Relaxed surfaces of CsSn2Zn2Ir12Sc4 (Cmmm)

Miller indices refer to the conventional cell with roughly a = 4.0 Å, b = 46.5 Å, c = 4.0 Å. A slab's termination, or an adsorbate's site, needn't be the most stable one. Unless it was free, the lattice is the bulk crystal's, which may come from another functional.

A (010) slab (2 Cs, 24 Ir, 8 Sc, 4 Sn and 4 Zn atoms), relaxed in r2SCAN:
42
Lattice="5.6449 0 0 0.0233 5.6448 0 0 0 40.4699" pbc="T T F"
Cs 4.24 1.412 8.313
Sn 2.819 2.837 11.482
Sn 0.038 5.63 11.482
Zn 2.826 0.004 11.764
Zn 5.652 2.818 11.765
Ir 1.417 1.411 13.421
Ir 4.239 1.411 13.415
Ir 1.429 4.234 13.419
Ir 4.251 4.234 13.421
Ir 2.823 0.001 15.274
Ir 5.656 2.822 15.274
Sc 5.643 0.002 15.383
Sc 2.836 2.821 15.383
Ir 1.417 1.411 17.231
Ir 4.239 1.411 17.233
Ir 1.429 4.234 17.232
Ir 4.251 4.234 17.231
Sc 0 0 19.057
Sc 2.834 2.823 19.057
Ir 2.822 0 19.214
Ir 0.012 2.823 19.213
Ir 4.24 1.411 21.256
Ir 1.429 4.233 21.257
Sc 1.417 1.412 21.413
Sc 4.252 4.233 21.413
Ir 0 0 23.239
Ir 2.823 0 23.236
Ir 0.012 2.822 23.238
Ir 2.834 2.822 23.239
Sc 1.419 1.41 25.087
Sc 4.25 4.235 25.087
Ir 4.239 1.411 25.196
Ir 1.429 4.234 25.196
Ir 0 0 27.049
Ir 2.834 2.822 27.049
Ir 2.823 0 27.055
Ir 0.012 2.822 27.051
Zn 4.235 1.407 28.706
Zn 1.433 4.238 28.705
Sn 1.403 1.426 28.987
Sn 4.266 4.219 28.987
Cs 2.822 0 32.157

A (171) slab (4 Cs, 48 Ir, 16 Sc, 8 Sn and 8 Zn atoms), relaxed in r2SCAN with the first 31 atoms held:
84
Lattice="5.6449 0 0 -1.3704 26.0366 0 0 0 26.4646" pbc="T T F"
Sc 0.07 16.477 11.271
Ir 2.892 16.624 11.331
Ir 2.904 24.943 11.692
Ir 0.082 24.953 11.697
Ir 1.475 14.253 11.885
Ir 4.298 14.251 11.884
Sc 1.487 22.595 12.255
Ir 4.309 22.701 12.298
Ir 0.058 11.902 12.446
Sc 2.881 12.008 12.489
Ir 0.07 20.352 12.86
Ir 2.892 20.35 12.86
Ir 4.286 9.65 13.048
Ir 1.464 9.66 13.052
Ir 1.475 17.98 13.413
Sc 4.298 18.126 13.473
Sn 0.047 7.335 13.624
Zn -1.335 25.972 13.64
Sn 2.857 0.16 13.732
Cs 1.452 3.748 13.678
Zn 2.869 7.56 13.716
Sc 2.881 15.406 13.883
Ir 0.058 15.553 13.943
Ir 0.07 23.872 14.304
Ir 2.892 23.882 14.308
Ir 1.464 13.18 14.495
Ir 4.286 13.182 14.496
Sc 4.298 21.524 14.866
Ir 1.475 21.63 14.91
Ir 2.869 10.831 15.057
Sc 0.047 10.937 15.101
Zn 4.307 25.366 6.982
Sn 1.494 24.429 7.147
Cs 2.887 7.846 7.28
Cs 2.843 2.43 7.378
Sn 0.06 10.193 8.182
Zn 2.866 11.321 8.269
Sc 4.362 20.243 8.385
Ir 1.469 19.842 8.481
Sc 2.983 17.453 8.666
Ir 0.102 17.699 8.847
Ir 0.043 25.826 8.969
Ir 2.938 25.837 8.976
Ir 1.429 15.373 9.331
Ir 4.347 15.357 9.339
Sc 4.316 23.588 9.671
Sc 0.072 13.095 9.826
Ir 1.501 23.653 9.751
Ir 2.888 13.178 9.913
Ir 4.267 10.791 10.349
Ir 0.113 21.391 10.262
Ir 2.884 21.373 10.266
Ir 1.49 10.786 10.362
Zn 2.858 0.886 10.724
Sn 0.034 1.238 10.83
Ir 4.283 19.031 10.809
Sc 1.501 19.107 10.938
Sn 2.872 8.498 10.954
Zn 0.052 8.803 11.026
Ir 0.073 19.297 15.44
Ir 2.819 19.3 15.423
Ir 1.487 8.574 15.689
Ir 4.258 8.574 15.689
Sc 1.398 17.051 15.943
Ir 4.204 16.769 16.139
Ir 2.95 14.494 16.402
Zn 1.473 24.618 16.384
Sn 2.876 6.22 16.525
Sc 0.061 14.373 16.525
Zn 0.055 6.321 16.557
Sn 4.303 24.947 16.553
Ir 0 22.643 16.908
Ir 2.935 22.641 16.915
Ir 1.49 12.128 17.019
Ir 4.27 12.123 17.024
Cs 3.623 2.297 17.438
Ir 4.256 20.476 17.394
Ir 0.041 9.935 17.512
Sc 1.429 20.477 17.605
Ir 2.884 18.273 17.847
Sc 2.858 9.965 17.861
Ir 0.062 18.238 17.866
Ir 1.435 7.761 18.191
Ir 4.322 7.758 18.181

A (171) slab (4 Cs, 48 Ir, 16 Sc, 8 Sn and 8 Zn atoms), relaxed in r2SCAN with the first 38 atoms held:
84
Lattice="5.6449 0 0 -1.3704 26.0366 0 0 0 27.8023" pbc="T T F"
Ir 0.035 17.138 11.777
Ir 2.857 17.14 11.778
Ir 1.429 6.438 11.965
Ir 4.251 6.448 11.97
Ir 4.263 14.767 12.33
Sc 1.44 14.914 12.391
Sn 2.834 4.123 12.541
Cs 4.239 0.535 12.595
Zn 0.012 4.348 12.634
Zn 1.452 22.759 12.557
Sn 4.274 22.985 12.65
Sc 0.023 12.194 12.8
Ir 2.846 12.34 12.86
Ir 0.035 20.67 13.226
Ir 2.857 20.659 13.221
Ir 1.429 9.97 13.414
Ir 4.251 9.968 13.413
Sc 1.44 18.312 13.784
Ir 4.263 18.418 13.827
Ir 0.012 7.619 13.975
Sc 2.834 7.725 14.018
Ir 0.023 16.069 14.39
Ir 2.846 16.067 14.389
Ir 1.417 5.377 14.581
Ir 4.239 5.367 14.577
Ir 1.429 13.696 14.942
Sc 4.251 13.843 15.002
Sn 0 3.052 15.153
Zn 2.822 3.277 15.245
Zn 4.263 21.689 15.169
Cs 0.035 25.501 15.207
Sn 1.44 21.914 15.261
Sc 2.834 11.123 15.412
Ir 0.012 11.269 15.472
Ir 0.023 19.589 15.833
Ir 2.846 19.599 15.837
Ir 1.417 8.897 16.024
Ir 4.239 8.899 16.025
Ir 1.455 12.042 8.407
Ir 4.31 12.063 8.417
Sc 2.868 9.841 8.675
Cs 2.486 2.258 8.838
Ir 0.051 9.84 8.893
Ir 1.376 7.679 9.362
Ir 4.324 7.681 9.368
Zn 4.264 23.21 9.359
Sn 0.015 5.361 9.727
Sn 1.428 23.827 9.81
Zn 2.847 5.723 9.883
Sc 4.298 15.95 9.88
Ir 1.402 15.684 9.964
Ir 0.054 13.524 10.125
Sc 2.903 13.263 10.316
Ir 0.062 21.677 10.691
Ir 2.826 21.693 10.702
Ir 1.486 11.016 10.849
Ir 4.244 11.01 10.843
Sc 4.27 19.339 11.142
Ir 2.843 8.706 11.346
Ir 1.452 19.453 11.345
Sc 0.025 8.768 11.454
Sc 4.249 17.269 16.348
Ir 2.822 6.584 16.457
Ir 1.432 17.331 16.456
Sc 0.005 6.697 16.66
Ir 0.031 15.027 16.959
Ir 2.789 15.021 16.953
Ir 1.449 4.344 17.101
Ir 4.212 4.36 17.111
Sc 1.371 12.774 17.486
Ir 4.221 12.512 17.677
Ir 2.873 10.352 17.838
Sc -0.023 10.086 17.923
Zn 1.427 20.314 17.919
Sn 2.846 2.209 17.992
Sn 4.259 20.676 18.076
Zn 0.01 2.827 18.444
Ir -0.05 18.355 18.434
Ir 2.899 18.358 18.44
Ir 4.223 16.196 18.909
Cs 1.788 23.779 18.964
Sc 1.406 16.196 19.127
Ir -0.035 13.973 19.386
Ir 2.819 13.994 19.395

A (151) slab (4 Cs, 48 Ir, 16 Sc, 8 Sn and 8 Zn atoms), relaxed in r2SCAN with the first 34 atoms held:
84
Lattice="5.6449 0 0 1.4404 25.102 0 0 0 26.9172" pbc="T T F"
Ir 1.417 9.069 11.397
Ir 4.239 9.072 11.398
Cs 2.846 24.705 11.566
Ir 2.834 15.239 11.734
Ir 5.657 15.237 11.734
Zn 1.429 20.909 11.925
Sn 4.251 21.143 11.993
Ir 2.822 6.792 12.201
Sc 5.645 6.902 12.233
Ir 4.239 12.937 12.53
Sc 1.417 13.089 12.575
Ir 2.834 18.89 12.804
Ir 5.657 18.901 12.807
Ir 1.405 4.615 13.034
Ir 4.228 4.625 13.037
Sc 5.645 10.426 13.265
Ir 2.822 10.578 13.31
Sc 1.417 16.613 13.607
Ir 4.239 16.724 13.639
Sn 2.811 2.372 13.847
Zn 5.633 2.606 13.916
Ir 1.405 8.278 14.107
Ir 4.228 8.276 14.106
Cs 5.657 23.912 14.274
Ir 2.822 14.444 14.442
Ir 5.645 14.446 14.443
Zn 4.239 20.116 14.633
Sn 1.417 20.35 14.702
Ir 5.633 5.998 14.909
Sc 2.811 6.108 14.942
Ir 1.405 12.144 15.239
Sc 4.228 12.296 15.283
Ir 2.822 18.107 15.515
Ir 5.645 18.097 15.512
Cs 5.607 2.01 7.425
Zn 5.657 5.684 8.106
Sn 2.815 4.549 8.185
Zn 4.251 20.573 8.165
Sc 1.431 18.144 8.265
Ir 4.254 18.051 8.456
Ir 1.403 9.867 8.881
Ir 4.246 9.884 8.873
Sn 1.408 21.695 9
Ir 2.792 15.997 9.136
Ir 5.694 15.994 9.133
Sc 2.844 7.709 9.48
Ir 5.668 7.726 9.553
Sc 4.238 13.825 9.839
Ir 1.355 13.723 9.959
Ir 2.834 19.731 10.068
Ir 5.663 19.713 10.067
Ir 1.388 5.455 10.246
Ir 4.262 5.457 10.234
Ir 5.726 11.493 10.473
Sc 2.888 11.23 10.689
Ir 1.446 17.519 10.936
Sc 4.255 17.406 10.977
Sn 5.631 3.224 11.058
Zn 2.821 3.534 11.121
Ir 1.388 3.828 15.739
Ir 4.244 3.819 15.735
Sc 2.796 9.702 15.893
Ir 5.66 9.788 16.008
Sc 4.227 15.801 16.334
Ir 1.413 15.874 16.365
Sn 5.681 1.536 16.676
Ir 1.416 7.508 16.829
Ir 4.194 7.49 16.838
Ir 2.824 13.614 17.083
Ir 5.638 13.633 17.072
Ir 2.808 5.245 17.439
Zn 1.414 19.296 17.508
Sn 4.239 19.523 17.558
Sc 5.64 5.377 17.69
Ir 4.191 11.373 17.808
Zn 2.858 0.973 17.881
Sc 1.316 11.607 17.972
Ir 2.828 17.283 18.067
Ir 5.642 17.284 18.061
Ir 1.456 3.103 18.239
Ir 4.214 3.111 18.229
Ir 2.849 9.263 18.408
Cs 1.689 23.086 18.535
Sc 5.595 8.861 18.552

A (021) slab (3 Cs, 36 Ir, 12 Sc, 6 Sn and 6 Zn atoms), relaxed in r2SCAN with the first 25 atoms held:
63
Lattice="3.9998 0 0 -1.9999 24.417 0 0 0 29.0187" pbc="T T F"
Ir 2 6.657 12.392
Ir 0 18.604 12.435
Ir 0 4.827 12.695
Sc 2 16.672 12.755
Zn 2 3.17 12.969
Ir 0 14.851 13.056
Sc 2 13.048 13.354
Cs 2 24.092 13.547
Sc 0 10.719 13.739
Ir 2 8.916 14.037
Zn 0 20.598 14.125
Sc 0 7.095 14.338
Ir 2 18.94 14.399
Ir 2 5.163 14.658
Ir 0 17.11 14.701
Sn 0 3.255 14.974
Ir 2 15.174 15.021
Ir 0 13.217 15.345
Ir 2 11.2 15.678
Ir 0 9.243 16.002
Sn 2 21.162 16.05
Ir 2 7.307 16.322
Ir 0 19.254 16.365
Ir 0 5.477 16.625
Sc 2 17.322 16.685
Sn 2 18.854 7.32
Ir 0 17.765 8.496
Cs 2 22.651 8.631
Sc 2 15.97 8.69
Ir 0 14.257 9.314
Sc 2 12.548 9.522
Sc 0 9.963 9.953
Zn 0 19.792 9.971
Sn 0 3.027 10.151
Sc 0 6.369 10.334
Ir 2 8.27 10.282
Ir 2 18.263 10.445
Ir 2 4.504 10.797
Ir 0 16.475 10.826
Ir 2 14.573 11.135
Ir 0 12.556 11.386
Ir 2 10.545 11.724
Sn 2 20.471 12.009
Ir 0 8.554 12.111
Ir 0 15.445 16.934
Zn 2 4.037 17.074
Sc 2 13.658 17.242
Sc 0 11.44 17.592
Ir 2 9.639 17.884
Sc 0 7.79 18.161
Ir 2 19.543 18.233
Ir 0 17.599 18.497
Ir 2 5.957 18.745
Ir 2 15.817 18.827
Ir 0 13.754 19.088
Sn 0 4.216 19.339
Cs 2 22.984 19.33
Ir 2 11.937 19.4
Zn 0 19.871 19.653
Ir 0 9.94 19.793
Ir 2 8.261 20.106
Ir 0 6.566 20.574
Zn 2 6.356 21.977
